Relaxed surfaces of ZnCo2 (P-3m1)

Miller indices refer to the conventional cell with roughly a = 2.5 Å, c = 6.2 Å. A slab's termination, or an adsorbate's site, needn't be the most stable one. Unless it was free, the lattice is the bulk crystal's, which may come from another functional.

A (0001) slab (4 Co and 2 Zn atoms, net moment 0.1 μB), relaxed in r2SCAN+rVV10 with the first 2 atoms held:
6
Lattice="2.5303 0 0 -1.2652 2.1913 0 0 0 24.2307" pbc="T T F"
Zn 0 0 11.054
Co 0 1.461 13.177
Co 0 1.461 7.044
Co 1.265 0.73 8.928
Co 1.265 0.73 15.091
Zn 0 0 17.272

A (01-11) slab (20 Co and 10 Zn atoms), relaxed in r2SCAN+rVV10:
30
Lattice="2.5303 0 0 0 13.0896 0 0 0 22.3247" pbc="T T F"
Zn 0 0.101 6.723
Zn 1.265 6.646 6.723
Co 1.265 2.406 7.087
Co 0 8.951 7.087
Co 0 4.444 7.171
Co 1.265 10.989 7.171
Zn 1.265 0.695 9.012
Zn 0 7.24 9.012
Co 0 2.969 9.087
Co 1.265 5.046 9.145
Co 1.265 9.514 9.086
Co 0 11.591 9.145
Co 1.265 3.703 11.146
Co 0 10.248 11.146
Zn 0 1.467 11.162
Co 0 5.776 11.178
Zn 1.265 8.012 11.162
Co 1.265 12.321 11.178
Co 0 4.434 13.18
Co 1.265 6.51 13.238
Co 1.265 10.978 13.18
Co 0 13.055 13.238
Zn 1.265 2.24 13.313
Zn 0 8.785 13.313
Co 1.265 0.529 15.238
Co 1.265 5.036 15.154
Co 0 7.074 15.237
Co 0 11.581 15.154
Zn 0 2.834 15.602
Zn 1.265 9.379 15.602

A (01-12) slab (24 Co and 12 Zn atoms, net moment 0.6 μB), relaxed in r2SCAN+rVV10:
36
Lattice="2.5303 0 0 0 15.1315 0 0 0 24.7374" pbc="T T F"
Zn 0 4.732 6.863
Co 1.265 2.837 7.795
Co 1.265 10.544 7.865
Co 0 8.549 8.213
Co 0 0.9 8.293
Zn 1.265 13.769 8.441
Zn 1.265 6.3 8.526
Co 0 4.143 9.477
Co 0 11.809 9.466
Co 1.265 2.153 10.026
Co 1.265 9.777 9.998
Zn 0 7.52 10.494
Zn 0 15.046 10.522
Co 1.265 5.405 11.2
Co 1.265 12.982 11.222
Co 0 3.43 11.787
Co 0 11.01 11.766
Zn 1.265 1.265 12.382
Zn 1.265 8.84 12.356
Co 0 6.674 12.95
Co 0 14.226 12.971
Co 1.265 4.699 13.537
Co 1.265 12.254 13.515
Zn 0 2.585 14.243
Zn 0 10.19 14.215
Co 1.265 0.328 14.74
Co 1.265 7.952 14.711
Co 0 5.962 15.261
Co 0 13.427 15.271
Zn 1.265 3.804 16.212
Zn 1.265 11.467 16.296
Co 0 9.205 16.444
Co 0 1.555 16.524
Co 1.265 7.268 16.942
Co 1.265 14.692 16.872
Zn 0 5.372 17.875

A (01-13) slab (28 Co and 14 Zn atoms), relaxed in r2SCAN+rVV10:
42
Lattice="2.5303 0 0 0 18.0278 0 0 0 23.9164" pbc="T T F"
Co 1.265 8.774 7.233
Co 0 17.788 7.233
Zn 0 2.89 7.322
Zn 1.265 11.904 7.322
Co 0 6.899 7.955
Co 1.265 15.913 7.955
Co 1.265 1.234 8.619
Co 0 10.248 8.619
Zn 1.265 4.743 8.652
Zn 0 13.757 8.652
Co 1.265 8.404 9.495
Co 0 17.418 9.495
Co 0 2.852 10.034
Co 1.265 11.865 10.034
Zn 0 6.304 10.383
Zn 1.265 15.317 10.383
Co 1.265 1.004 10.988
Co 0 10.018 10.988
Co 1.265 4.38 11.464
Co 0 13.394 11.464
Zn 1.265 7.991 11.958
Zn 0 17.005 11.958
Co 0 2.588 12.452
Co 1.265 11.602 12.452
Co 0 5.964 12.929
Co 1.265 14.978 12.929
Zn 1.265 0.665 13.533
Zn 0 9.678 13.533
Co 1.265 4.117 13.882
Co 0 13.13 13.882
Co 1.265 7.578 14.422
Co 0 16.592 14.422
Zn 0 2.225 15.265
Co 0 5.734 15.297
Zn 1.265 11.239 15.265
Co 1.265 14.748 15.297
Co 1.265 0.069 15.961
Co 0 9.083 15.961
Zn 1.265 4.078 16.595
Zn 0 13.092 16.595
Co 1.265 7.208 16.683
Co 0 16.222 16.683
